Relaxed point defects in Sr2GdSbO6 (P21/c)

Each is one defect in a periodic cell, named by the atoms that it adds and removes. Nearby atoms may have rearranged, and its site needn't be the most stable one. Unless it was free, the lattice is the bulk crystal's, which may come from another functional.

One interstitial O atom (Gd2O13Sb2Sr4), relaxed in r2SCAN with the lattice free:
21
Lattice="5.8752 0.0046 0.1057 0.0049 5.9216 -0.0823 -5.6944 -0.1204 8.4004" pbc="T T T"
Sb 3.014 2.948 0.182
O 1.785 4.458 0.44
O 1.518 1.67 0.463
O 3.527 2.856 2.06
Sr 0.137 3.128 2.12
O -0.43 5.774 2.144
Sr 2.952 0.174 2.169
O 1.596 4.714 3.651
O 1.228 1.574 3.834
Sb 0.07 -0.026 4.187
Gd 2.963 2.99 4.232
O -1.499 1.175 4.488
O -1.106 4.326 4.534
O -3.867 3.71 6.077
O 0.531 0.148 6.161
Sr -0.153 2.638 6.233
Sr -2.691 -0.069 6.331
O -3.025 2.59 6.532
O -1.24 4.085 8.059
O -1.486 1.293 8.15
Gd -5.621 5.764 8.29
